Relaxed structures from a DFT study of the aqueous cleavage of the Si-H bond of SiH(SiH3)2-H (a cluster model of silicon) by OH⁻; no further explicit waters

They can include metastable forms and fragments. Learned potentials proposed many of the starting structures.

The reactants' complex (9 H, 1 O and 3 Si atoms, charge -1, singlet), relaxed in B3LYP-D4 in a continuum of water:
13
pbc="F F F"
Si -1.431 -0.197 -1.249
Si -1.021 -0.135 1.061
Si 1.227 0.301 1.577
H -1.41 -1.443 1.659
O 2.247 0.397 -2.288
H -2.856 -0.538 -1.506
H -0.579 -1.225 -1.901
H -1.145 1.125 -1.864
H -1.876 0.917 1.68
H 1.41 0.344 3.054
H 2.103 -0.766 1.03
H 1.649 1.609 1.014
H 1.683 -0.389 -2.269

The products' complex (9 H, 1 O and 3 Si atoms, charge -1, singlet), relaxed in B3LYP-D4 in a continuum of water:
13
pbc="F F F"
Si 0.079 -1.369 -0.938
Si -0.94 0.09 0.628
Si -0.56 2.245 -0.281
H 2.065 -1.732 1.866
O -0.457 -0.088 2.139
H -0.578 -1.269 -2.277
H 1.524 -1.069 -1.155
H 0.005 -2.806 -0.536
H -2.416 -0.14 0.405
H 0.894 2.579 -0.336
H -1.207 3.336 0.509
H -1.077 2.369 -1.678
H 2.668 -2.147 1.654

An intermediate (9 H, 1 O and 3 Si atoms, charge -1, singlet), relaxed in B3LYP-D4 in a continuum of water:
13
pbc="F F F"
Si -0.787 -0.002 1.87
Si -0.628 0.306 -0.892
Si 1.601 -0.232 -0.473
H -1.108 1.675 -0.568
O -0.668 0.585 -2.628
H -0.677 -1.394 2.475
H -2.187 0.365 2.342
H 0.029 0.783 2.888
H -1.609 -0.816 -0.812
H 1.715 -1.537 0.24
H 2.237 0.802 0.394
H 2.496 -0.35 -1.674
H -0.415 -0.184 -3.162
